Relaxed crystal structures

V4AuAlC2 (P-6m2), relaxed in r2SCAN:
{"group": "P-6m2", "cell": {"a": 2.917, "c": 13.153}, "sites": [["V", "2g", 0, 0, 0.336], ["V", "2h", "1/3", "2/3", 0.1704], ["Au", "1a", 0, 0, 0], ["Al", "1d", "1/3", "2/3", 0.5], ["C", "2i", "2/3", "1/3", 0.2519]]}

V2AlB2 (P-6m2), relaxed in PBE:
{"group": "P-6m2", "cell": {"a": 2.963, "c": 7.123}, "sites": [["V", "2g", 0, 0, 0.2982], ["Al", "1c", "1/3", "2/3", 0], ["B", "1d", "1/3", "2/3", 0.5], ["B", "1f", "2/3", "1/3", 0.5]]}

Ti2AlB2 (P-6m2), relaxed in r2SCAN:
{"group": "P-6m2", "cell": {"a": 3.006, "c": 7.668}, "sites": [["Ti", "2g", 0, 0, 0.2961], ["Al", "1c", "1/3", "2/3", 0], ["B", "1d", "1/3", "2/3", 0.5], ["B", "1f", "2/3", "1/3", 0.5]]}

PtAl (P-6m2), relaxed in PBE:
{"group": "P-6m2", "cell": {"a": 2.979, "c": 3.972}, "sites": [["Pt", "1a", 0, 0, 0], ["Al", "1d", "1/3", "2/3", 0.5]]}

Li3Pt4Al (P-6m2), relaxed in r2SCAN:
{"group": "P-6m2", "cell": {"a": 2.802, "c": 16.584}, "sites": [["Pt", "2g", 0, 0, 0.12], ["Pt", "2g", 0, 0, 0.3753], ["Al", "1c", "1/3", "2/3", 0], ["Li", "2h", "1/3", "2/3", 0.2507], ["Li", "1d", "1/3", "2/3", 0.5]]}

Li3Pt4Al (P-6m2), relaxed in r2SCAN:
{"group": "P-6m2", "cell": {"a": 5.595, "c": 4.052}, "sites": [["Al", "1a", 0, 0, 0], ["Li", "3j", 0.5013, 0.4987, 0], ["Pt", "3k", 0.1678, 0.8322, 0.5], ["Pt", "1f", "2/3", "1/3", 0.5]]}

SrGaAl (P-6m2), relaxed in r2SCAN:
{"group": "P-6m2", "cell": {"a": 4.378, "c": 4.838}, "sites": [["Sr", "1a", 0, 0, 0], ["Al", "1d", "1/3", "2/3", 0.5], ["Ga", "1f", "2/3", "1/3", 0.5]]}

Ti3AlB4 (P-6m2), relaxed in r2SCAN:
{"group": "P-6m2", "cell": {"a": 3.019, "c": 10.841}, "sites": [["Ti", "2g", 0, 0, 0.2077], ["Ti", "1b", 0, 0, 0.5], ["Al", "1c", "1/3", "2/3", 0], ["B", "2h", "1/3", "2/3", 0.3504], ["B", "2i", "2/3", "1/3", 0.3495]]}

Hf2AlB2 (P-6m2), relaxed in r2SCAN:
{"group": "P-6m2", "cell": {"a": 3.146, "c": 8.116}, "sites": [["Hf", "2g", 0, 0, 0.292], ["Al", "1c", "1/3", "2/3", 0], ["B", "1d", "1/3", "2/3", 0.5], ["B", "1f", "2/3", "1/3", 0.5]]}

YGaAl (P-6m2), relaxed in LDA:
{"group": "P-6m2", "cell": {"a": 4.338, "c": 3.562}, "sites": [["Y", "1a", 0, 0, 0], ["Al", "1d", "1/3", "2/3", 0.5], ["Ga", "1f", "2/3", "1/3", 0.5]]}
